Crystal record: AlGaSSe2 (Cc)

This crystal was built from Ga2SSe2 (Imm2; itself a constructed crystal) by replacing 50% of the Ga by Al in an ordered pattern.

We optimised the atoms and lattice with plane-wave r2SCAN in VASP, keeping the symmetry. We then ran the hybrid HSE06 (VASP) on the result. For comparison we relaxed it with PBEsol (GPAW).

Computing times, on virtual CPUs of a shared Intel Xeon server
Method | k-points | One run
r2SCAN (VASP) | 5×5×4 | not given
r2SCAN (GPAW) | 5×5×4 | 2.6 min on 4 CPUs
PBEsol (GPAW) | 5×5×4 | 82 s on 2 CPUs
LAK (VASP) | 5×5×4 | not given
TASK (VASP) | 5×5×4 | not given
HSEsol (VASP) | 3×3×3 | not given
HSE06 (VASP) | 3×3×3 | not given
One run is the wall time to compute the 10-atom cell from scratch, at fixed geometry with those k-points, plus any analysis of its bands, orbitals and charges, which differs between methods.

The formation energy's elemental references include the S8 molecule.

The crystal is monoclinic (Cc). Its primitive cell in fractional coordinates:
a, b, c = 6.623, 6.623, 6.758 Å; α, β, γ = 100.51°, 79.49°, 61.34°
S 0.883 0.1126 0.8851
S 0.3874 0.617 0.3851
Ga 0.3437 0.3445 0.5004
Ga 0.1555 0.1563 0.0004
Al 0.8444 0.8413 0.001
Al 0.6587 0.6556 0.501
Se 0.0461 0.2744 0.3887
Se 0.5502 0.774 0.885
Se 0.2256 0.4539 0.8887
Se 0.726 0.9498 0.385

Al has 1 S at 2.19 and 3 Se at 2.42 to 2.43 Å; Ga has 1 S at 2.21 and 3 Se at 2.44 to 2.46 Å.

Property | Method and value
Band gap (eV) | r2SCAN gives 2.26, HSE06 gives 2.85, PBEsol gives 1.59
Formation energy (eV/atom) | r2SCAN gives −0.907, PBEsol gives −0.733
Volume per atom (Å³) | r2SCAN gives 24.29, PBEsol gives 23.64
Bulk modulus (GPa) | r2SCAN gives 33, PBEsol gives 32
Harmonic-mean electron mass (m_e) | r2SCAN gives 0.250, PBEsol gives 0.192
Harmonic-mean hole mass (m_e) | r2SCAN gives 1.19, PBEsol gives 1.09

In r2SCAN the gap is indirect; the valence edge is mainly S p.

At 0 K, PBEsol finds no imaginary vibration at the zone centre.